Relaxed structures: I-42d CuInSe2(101) on I41/amd ZrSiO4(100)

2 cells of CuInSe2(101) on 2 of ZrSiO4(100), with [010] along [001]; the film is strained by +3.5% and +1.8% in the plane and −2.8% along its normal. The learned potential PET-MAD placed the film on the substrate, for up to three pairs of terminations. DFT then relaxed up to 6 Å on each side of the interface, with the rest of the substrate held and the rest of the film rigid, and the same atoms of each slab alone.

The interface (20 Cu, 20 In, 96 O, 40 Se, 24 Si and 24 Zr atoms), relaxed in r2SCAN+rVV10:
224
Lattice="5.9897 0 0 0 13.211 0 0 0 57.6" pbc="T T F"
O 4.749 3.301 6.666
O 5.731 6.604 6.664
O 4.749 9.906 6.666
O 5.731 13.209 6.664
O 3.387 1.187 7.71
O 1.107 2.111 7.708
Si 5.958 3.301 7.723
O 1.106 4.492 7.707
O 3.385 5.413 7.707
Si 4.524 6.603 7.724
O 3.387 7.793 7.71
O 1.107 8.716 7.708
Si 5.958 9.906 7.723
O 1.106 11.097 7.707
O 3.385 12.019 7.707
Si 4.524 13.208 7.724
Zr 3.065 3.301 7.885
Zr 1.425 6.603 7.884
Zr 3.065 9.906 7.885
Zr 1.425 13.209 7.884
O 4.981 3.302 9.072
O 5.503 6.604 9.071
O 4.981 9.907 9.072
O 5.503 13.209 9.071
O 1.899 -0.001 9.922
O 2.592 3.302 9.921
O 1.899 6.604 9.922
O 2.592 9.908 9.921
Si 2.987 -0.001 11.138
Zr 5.971 0 11.135
O 4.055 1.22 11.142
O 0.436 2.082 11.142
Si 1.505 3.302 11.138
Zr 4.512 3.303 11.135
O 0.436 4.522 11.143
O 4.056 5.385 11.143
Si 2.987 6.604 11.138
Zr 5.971 6.605 11.135
O 4.055 7.825 11.142
O 0.436 8.687 11.142
Si 1.505 9.907 11.138
Zr 4.512 9.908 11.135
O 0.436 11.127 11.143
O 4.056 11.99 11.143
O 1.922 0 12.357
O 2.571 3.303 12.357
O 1.922 6.606 12.357
O 2.571 9.908 12.357
O 5.565 0 13.223
O 4.917 3.303 13.223
O 5.565 6.606 13.223
O 4.917 9.908 13.223
Zr 1.497 0 14.441
Si 4.492 0 14.441
O 3.419 1.218 14.441
O 1.073 2.085 14.441
Si 0 3.303 14.441
Zr 2.995 3.303 14.441
O 1.073 4.521 14.441
O 3.419 5.387 14.441
Zr 1.497 6.606 14.441
Si 4.492 6.606 14.441
O 3.419 7.824 14.441
O 1.073 8.69 14.441
Si 0 9.908 14.441
Zr 2.995 9.908 14.441
O 1.073 11.126 14.441
O 3.419 11.993 14.441
O 5.565 0 15.659
O 4.917 3.303 15.659
O 5.565 6.606 15.659
O 4.917 9.908 15.659
O 1.922 0 16.526
O 2.571 3.303 16.526
O 1.922 6.606 16.526
O 2.571 9.908 16.526
Zr 0 0 17.744
Si 2.995 0 17.744
O 4.068 1.218 17.744
O 0.424 2.085 17.744
Si 1.497 3.303 17.744
Zr 4.492 3.303 17.744
O 0.424 4.521 17.744
O 4.068 5.387 17.744
Zr 0 6.606 17.744
Si 2.995 6.606 17.744
O 4.068 7.824 17.744
O 0.424 8.69 17.744
Si 1.497 9.908 17.744
Zr 4.492 9.908 17.744
O 0.424 11.126 17.744
O 4.068 11.993 17.744
O 1.922 0 18.962
O 2.571 3.303 18.962
O 1.922 6.606 18.962
O 2.571 9.908 18.962
O 5.565 0 19.829
O 4.917 3.303 19.829
O 5.565 6.606 19.829
O 4.917 9.908 19.829
Si 0.008 3.31 21.032
Zr 2.992 3.311 21.025
O 1.08 4.524 21.019
O 1.075 8.682 21.038
Si 0.004 9.9 21.036
O 1.071 11.119 21.029
O 3.42 11.988 21.042
Zr 1.496 13.2 21.046
Si 4.49 13.206 21.045
O 3.423 1.219 21.057
O 1.066 2.084 21.056
O 3.44 5.392 21.058
Zr 1.524 6.606 21.063
Si 4.526 6.605 21.077
O 3.448 7.825 21.075
Zr 2.983 9.903 21.055
O 4.911 3.34 22.247
O 5.583 13.18 22.246
O 5.624 6.591 22.284
O 4.926 9.904 22.266
O 2.54 3.372 23.089
O 2.529 9.896 23.128
O 1.891 13.131 23.129
O 1.999 6.617 23.163
O 4.047 1.215 24.125
Si 2.977 0.005 24.349
O 0.357 2.095 24.277
Si 1.496 3.259 24.337
Zr 4.47 3.286 24.258
Zr 4.498 9.899 24.296
O 4.074 12 24.301
Zr 5.98 13.197 24.318
O 4.147 5.347 24.382
Zr 0.158 6.608 24.416
Si 3.09 6.587 24.402
O 4.206 7.781 24.373
O 0.432 4.476 24.468
O 0.477 8.721 24.547
Si 1.596 9.92 24.494
O 0.452 11.118 24.527
O 2.602 3.056 25.492
O 2.842 9.899 25.527
O 1.885 0.19 25.557
O 2.046 6.559 25.609
Se 4.862 0.545 26.849
In 2.496 1.647 27.234
Se 5.698 6.313 27.185
Se 0.906 10.536 27.998
Se 3.857 3.797 28.063
In 2.163 5.791 28.13
In 5.493 8.492 28.469
In 5.552 12.537 28.974
Se 1.019 1.435 29.483
Se 3.318 7.847 29.592
Cu 5.347 3.358 29.898
Cu 2.202 9.962 29.952
Se 0.706 5.257 30.487
Se 3.615 11.845 30.58
Cu 5.205 7.112 31.043
Cu 2.401 0.639 31.269
Se 3.857 2.526 31.652
Se 0.685 9.062 31.678
In 2.307 4.517 32.456
In 5.301 11.123 32.456
Se 3.935 6.502 33.068
Se 0.94 13.107 33.068
In 5.3 1.877 33.689
In 2.305 8.483 33.689
Se 0.768 3.93 34.494
Se 3.763 10.536 34.494
Cu 5.313 5.847 34.96
Cu 2.318 12.452 34.96
Se 3.614 1.21 35.59
Se 0.619 7.816 35.59
Cu 2.317 3.186 36.213
Cu 5.312 9.791 36.213
Se 3.767 5.096 36.679
Se 0.772 11.701 36.679
In 5.301 0.539 37.491
In 2.307 7.145 37.491
Se 0.94 2.524 38.104
Se 3.935 9.129 38.104
In 5.3 4.505 38.725
In 2.305 11.11 38.725
Se 0.768 6.558 39.529
Se 3.763 13.163 39.529
Cu 2.318 1.869 39.996
Cu 5.313 8.474 39.996
Se 3.614 3.838 40.626
Se 0.619 10.443 40.626
Cu 2.317 5.813 41.249
Cu 5.312 12.419 41.249
Se 0.772 1.118 41.715
Se 3.767 7.723 41.715
In 5.301 3.166 42.527
In 2.307 9.772 42.527
Se 0.94 5.151 43.139
Se 3.935 11.756 43.139
In 2.305 0.526 43.761
In 5.3 7.132 43.761
Se 3.763 2.579 44.565
Se 0.768 9.185 44.565
Cu 2.318 4.496 45.031
Cu 5.313 11.101 45.031
Se 3.614 6.465 45.661
Se 0.619 13.07 45.661
Cu 5.312 1.835 46.285
Cu 2.317 8.44 46.285
Se 0.784 3.707 46.738
Se 3.779 10.313 46.738
In 5.252 5.671 47.561
In 2.257 12.277 47.561
Se 3.82 1.13 48.079
Se 0.825 7.736 48.079
In 2.194 3.081 48.889
In 5.189 9.686 48.889
Cu 5.506 1.169 49.647
Se 3.637 5.205 49.566
Cu 2.511 7.775 49.647
Se 0.642 11.811 49.566
Cu 5.248 3.74 50.247
Cu 2.254 10.345 50.247
Se 0.912 2.382 51.005
Se 3.907 8.987 51.005

The strained slab of I-42d CuInSe2(101) alone (20 Cu, 20 In and 40 Se atoms), relaxed in r2SCAN+rVV10:
80
Lattice="5.9897 0 0 0 13.211 0 0 0 38.4" pbc="T T F"
Se 0.702 6.524 7.054
Se 3.698 13.13 7.052
Se 3.957 3.985 8.232
Se 0.963 10.591 8.233
In 2.715 1.767 8.43
In 5.71 8.373 8.432
In 2.284 5.839 8.946
In 5.277 12.445 8.947
Se 0.63 1.37 9.87
Se 3.624 7.975 9.871
Cu 5.167 3.339 10.215
Cu 2.171 9.946 10.219
Se 0.612 5.207 10.904
Se 3.608 11.814 10.906
Cu 2.276 0.564 11.488
Cu 5.271 7.168 11.485
Se 3.732 2.47 11.994
Se 0.737 9.075 11.995
In 2.27 4.493 12.798
In 5.265 11.098 12.798
Se 3.898 6.477 13.411
Se 0.903 13.083 13.411
In 5.263 1.853 14.032
In 2.268 8.458 14.032
Se 0.731 3.906 14.836
Se 3.726 10.511 14.836
Cu 5.276 5.822 15.303
Cu 2.281 12.428 15.303
Se 3.577 1.186 15.933
Se 0.582 7.791 15.933
Cu 2.281 3.161 16.556
Cu 5.275 9.767 16.556
Se 3.73 5.071 17.022
Se 0.735 11.677 17.022
In 5.265 0.514 17.834
In 2.27 7.12 17.834
Se 0.903 2.499 18.447
Se 3.898 9.105 18.447
In 5.263 4.48 19.068
In 2.268 11.085 19.068
Se 0.731 6.533 19.872
Se 3.726 13.138 19.872
Cu 2.281 1.844 20.338
Cu 5.276 8.449 20.338
Se 3.577 3.813 20.968
Se 0.582 10.418 20.968
Cu 2.281 5.788 21.592
Cu 5.275 12.394 21.592
Se 0.735 1.093 22.058
Se 3.73 7.699 22.058
In 5.265 3.142 22.87
In 2.27 9.747 22.87
Se 0.903 5.126 23.482
Se 3.898 11.732 23.482
In 2.268 0.502 24.103
In 5.263 7.107 24.103
Se 3.726 2.555 24.908
Se 0.731 9.16 24.908
Cu 2.281 4.471 25.374
Cu 5.276 11.077 25.374
Se 3.577 6.44 26.004
Se 0.582 13.046 26.004
Cu 5.275 1.81 26.628
Cu 2.281 8.416 26.628
Se 0.747 3.683 27.081
Se 3.742 10.288 27.081
In 5.215 5.647 27.904
In 2.22 12.252 27.904
Se 3.783 1.106 28.422
Se 0.788 7.711 28.422
In 2.157 3.056 29.231
In 5.152 9.661 29.231
Se 3.6 5.181 29.908
Se 0.605 11.786 29.908
Cu 5.469 1.145 29.99
Cu 2.474 7.75 29.99
Cu 5.212 3.715 30.59
Cu 2.217 10.321 30.59
Se 0.875 2.357 31.348
Se 3.87 8.963 31.348

The interface (20 Cu, 20 In, 96 O, 40 Se, 24 Si and 24 Zr atoms), relaxed in r2SCAN+rVV10:
224
Lattice="5.9897 0 0 0 13.211 0 0 0 60.48" pbc="T T F"
O 4.749 3.301 7.873
O 5.731 6.604 7.871
O 4.749 9.906 7.873
O 5.731 13.209 7.871
O 3.387 1.187 8.917
O 1.107 2.111 8.916
Si 5.958 3.301 8.931
O 1.106 4.492 8.915
O 3.385 5.413 8.914
Si 4.524 6.603 8.931
O 3.387 7.793 8.917
O 1.107 8.716 8.916
Si 5.958 9.906 8.931
O 1.106 11.097 8.915
O 3.385 12.019 8.914
Si 4.524 13.208 8.931
Zr 3.065 3.301 9.092
Zr 1.425 6.603 9.091
Zr 3.065 9.906 9.092
Zr 1.425 13.209 9.091
O 4.981 3.302 10.279
O 5.503 6.604 10.278
O 4.981 9.907 10.279
O 5.503 13.209 10.278
O 1.899 -0.001 11.129
O 2.592 3.302 11.129
O 1.899 6.604 11.129
O 2.592 9.908 11.129
Si 2.987 -0.001 12.345
Zr 5.971 0 12.342
O 4.055 1.22 12.349
O 0.436 2.082 12.35
Si 1.505 3.302 12.346
Zr 4.512 3.303 12.342
Si 2.987 6.604 12.345
Zr 5.971 6.605 12.342
O 4.055 7.825 12.349
O 0.436 8.687 12.35
Si 1.505 9.907 12.346
Zr 4.512 9.908 12.342
O 0.436 4.522 12.35
O 4.056 5.385 12.35
O 0.436 11.127 12.35
O 4.056 11.99 12.35
O 1.922 0 13.564
O 2.571 3.303 13.564
O 1.922 6.606 13.564
O 2.571 9.908 13.564
O 5.565 0 14.431
O 4.917 3.303 14.431
O 5.565 6.606 14.431
O 4.917 9.908 14.431
Zr 1.497 0 15.649
Si 4.492 0 15.649
O 3.419 1.218 15.649
O 1.073 2.085 15.649
Si 0 3.303 15.649
Zr 2.995 3.303 15.649
O 1.073 4.521 15.649
O 3.419 5.387 15.649
Zr 1.497 6.606 15.649
Si 4.492 6.606 15.649
O 3.419 7.824 15.649
O 1.073 8.69 15.649
Si 0 9.908 15.649
Zr 2.995 9.908 15.649
O 1.073 11.126 15.649
O 3.419 11.993 15.649
O 5.565 0 16.867
O 4.917 3.303 16.867
O 5.565 6.606 16.867
O 4.917 9.908 16.867
O 1.922 0 17.733
O 2.571 3.303 17.733
O 1.922 6.606 17.733
O 2.571 9.908 17.733
Zr 0 0 18.951
Si 2.995 0 18.951
O 4.068 1.218 18.951
O 0.424 2.085 18.951
Si 1.497 3.303 18.951
Zr 4.492 3.303 18.951
O 0.424 4.521 18.951
O 4.068 5.387 18.951
Zr 0 6.606 18.951
Si 2.995 6.606 18.951
O 4.068 7.824 18.951
O 0.424 8.69 18.951
Si 1.497 9.908 18.951
Zr 4.492 9.908 18.951
O 0.424 11.126 18.951
O 4.068 11.993 18.951
O 1.922 0 20.17
O 2.571 3.303 20.17
O 1.922 6.606 20.17
O 2.571 9.908 20.17
O 5.565 0 21.036
O 4.917 3.303 21.036
O 5.565 6.606 21.036
O 4.917 9.908 21.036
Zr 1.508 -0.001 22.238
Si 4.486 0.001 22.238
O 3.426 1.225 22.248
O 1.058 2.08 22.25
Si 5.986 3.304 22.249
O 1.067 4.522 22.242
O 1.064 11.13 22.242
O 3.423 11.992 22.238
Zr 2.976 3.311 22.257
O 3.435 5.39 22.274
Zr 1.509 6.606 22.263
Si 4.516 6.607 22.279
O 3.436 7.825 22.28
O 1.068 8.692 22.26
Zr 2.981 9.907 22.261
Si 5.986 9.911 22.252
O 4.907 3.304 23.474
O 5.613 6.6 23.486
O 4.905 9.932 23.473
O 5.576 13.198 23.452
O 2.497 3.309 24.316
O 2.531 9.956 24.331
O 1.949 13.195 24.299
O 1.956 6.589 24.354
O 4.067 1.193 25.543
Zr 4.454 3.302 25.507
O 4.141 7.818 25.501
Zr 4.465 9.896 25.518
Zr 0.004 13.2 25.467
O 4.164 5.408 25.563
Zr 0.106 6.618 25.614
Si 3.055 6.607 25.566
O 0.465 8.704 25.646
Si 2.953 13.201 25.605
O 0.398 2.103 25.692
Si 1.544 3.298 25.669
Si 1.56 9.919 25.67
O 0.385 11.084 25.697
O 4.096 12.024 25.65
O 0.427 4.497 25.754
O 2.771 3.308 26.712
O 2.768 9.907 26.742
O 1.719 13.144 26.665
O 2.023 6.58 26.801
Cu 3.202 6.111 28.383
Se 5.35 7.148 28.392
Se 3.5 0.94 28.738
Cu 1.641 12.716 28.699
Cu 4.784 9.2 29.434
Se 0.083 11.227 29.66
Cu 1.799 2.042 29.807
Se 2.626 4.403 29.842
In 1.209 6.629 30.274
In 4.574 13.133 30.749
Se 3.042 8.554 31.001
Se 0.081 1.996 31.339
In 4.413 4.055 31.733
In 1.509 10.51 31.767
Se 5.923 6.062 32.522
Se 2.91 12.546 32.648
Cu 4.405 7.921 32.945
Cu 1.547 1.281 33.096
Se 2.797 3.239 33.656
Se 5.792 9.845 33.656
Cu 1.5 5.215 34.28
Cu 4.495 11.82 34.28
Se 5.945 0.52 34.746
Se 2.95 7.125 34.746
In 4.485 2.568 35.558
In 1.49 9.173 35.558
Se 0.123 4.553 36.17
Se 3.118 11.158 36.17
In 4.483 6.534 36.791
In 1.488 13.139 36.791
Se 2.946 1.981 37.596
Se 5.941 8.586 37.596
Cu 1.501 3.897 38.062
Cu 4.496 10.503 38.062
Se 2.797 5.866 38.692
Se 5.792 12.472 38.692
Cu 4.495 1.236 39.316
Cu 1.5 7.842 39.316
Se 5.945 3.147 39.782
Se 2.95 9.752 39.782
In 4.485 5.195 40.593
In 1.49 11.801 40.593
Se 3.118 0.574 41.206
Se 0.123 7.18 41.206
In 1.488 2.555 41.827
In 4.483 9.161 41.827
Se 2.946 4.608 42.631
Se 5.941 11.214 42.631
Cu 1.501 6.525 43.098
Cu 4.496 13.13 43.098
Se 5.792 1.888 43.728
Se 2.797 8.494 43.728
Cu 4.495 3.864 44.351
Cu 1.5 10.469 44.351
Se 5.945 5.774 44.817
Se 2.95 12.38 44.817
In 1.49 1.217 45.629
In 4.485 7.822 45.629
Se 3.118 3.202 46.242
Se 0.123 9.807 46.242
In 1.488 5.183 46.863
In 4.483 11.788 46.863
Se 5.943 0.601 47.658
Se 2.949 7.206 47.658
Cu 4.486 2.508 48.167
Cu 1.491 9.114 48.167
Se 5.818 4.469 48.75
Se 2.823 11.075 48.75
Cu 4.377 6.337 49.44
Cu 1.382 12.943 49.44
Se 2.841 1.699 49.785
Se 5.835 8.305 49.785
In 1.502 3.836 50.712
In 4.497 10.442 50.712
In 4.924 1.298 51.231
In 1.929 7.903 51.231
Se 3.173 5.688 51.428
Se 0.179 12.294 51.428
Se 5.908 3.149 52.602
Se 2.913 9.754 52.602

The strained slab of I-42d CuInSe2(101) alone (20 Cu, 20 In and 40 Se atoms), relaxed in r2SCAN+rVV10:
80
Lattice="5.9897 0 0 0 13.211 0 0 0 38.4" pbc="T T F"
Se 3.027 0.742 7.065
Se 0.032 7.344 7.064
Cu 4.382 5.959 7.772
Cu 1.388 12.568 7.774
Cu 1.69 2.033 8.418
Cu 4.68 8.628 8.417
Se 2.775 4.503 8.491
Se 5.771 11.11 8.489
In 4.324 0.027 9.169
In 1.329 6.632 9.17
Se 5.956 1.983 9.949
Se 2.96 8.588 9.95
In 4.397 4.047 10.509
In 1.401 10.654 10.509
Se 5.911 6.029 11.319
Se 2.917 12.635 11.318
Cu 1.446 1.305 11.759
Cu 4.441 7.91 11.759
Se 2.753 3.256 12.401
Se 5.747 9.861 12.401
Cu 1.456 5.231 13.024
Cu 4.451 11.837 13.024
Se 5.9 0.536 13.49
Se 2.906 7.142 13.49
In 4.44 2.585 14.302
In 1.446 9.19 14.302
Se 0.079 4.569 14.915
Se 3.074 11.175 14.915
In 4.439 6.55 15.536
In 1.444 13.156 15.536
Se 2.902 1.998 16.34
Se 5.897 8.603 16.34
Cu 1.457 3.914 16.806
Cu 4.452 10.52 16.806
Se 2.753 5.883 17.436
Se 5.747 12.489 17.436
Cu 4.451 1.253 18.06
Cu 1.456 7.859 18.06
Se 5.9 3.163 18.526
Se 2.906 9.769 18.526
In 4.44 5.212 19.338
In 1.446 11.817 19.338
Se 3.074 0.591 19.95
Se 0.079 7.197 19.95
In 1.444 2.572 20.571
In 4.439 9.177 20.571
Se 2.902 4.625 21.376
Se 5.897 11.23 21.376
Cu 1.457 6.541 21.842
Cu 4.452 13.147 21.842
Se 5.747 1.905 22.472
Se 2.753 8.51 22.472
Cu 4.451 3.88 23.096
Cu 1.456 10.486 23.096
Se 5.9 5.791 23.562
Se 2.906 12.396 23.562
In 1.446 1.234 24.373
In 4.44 7.839 24.373
Se 3.074 3.218 24.986
Se 0.079 9.824 24.986
In 1.444 5.199 25.607
In 4.439 11.805 25.607
Se 5.899 0.617 26.402
Se 2.904 7.223 26.402
Cu 4.442 2.525 26.912
Cu 1.447 9.13 26.912
Se 5.774 4.486 27.495
Se 2.779 11.091 27.495
Cu 4.332 6.354 28.184
Cu 1.338 12.959 28.184
Se 2.796 1.716 28.53
Se 5.791 8.321 28.53
In 1.458 3.853 29.456
In 4.453 10.458 29.456
In 4.88 1.315 29.975
In 1.885 7.92 29.975
Se 3.129 5.705 30.172
Se 0.134 12.311 30.172
Se 5.864 3.166 31.346
Se 2.869 9.771 31.346
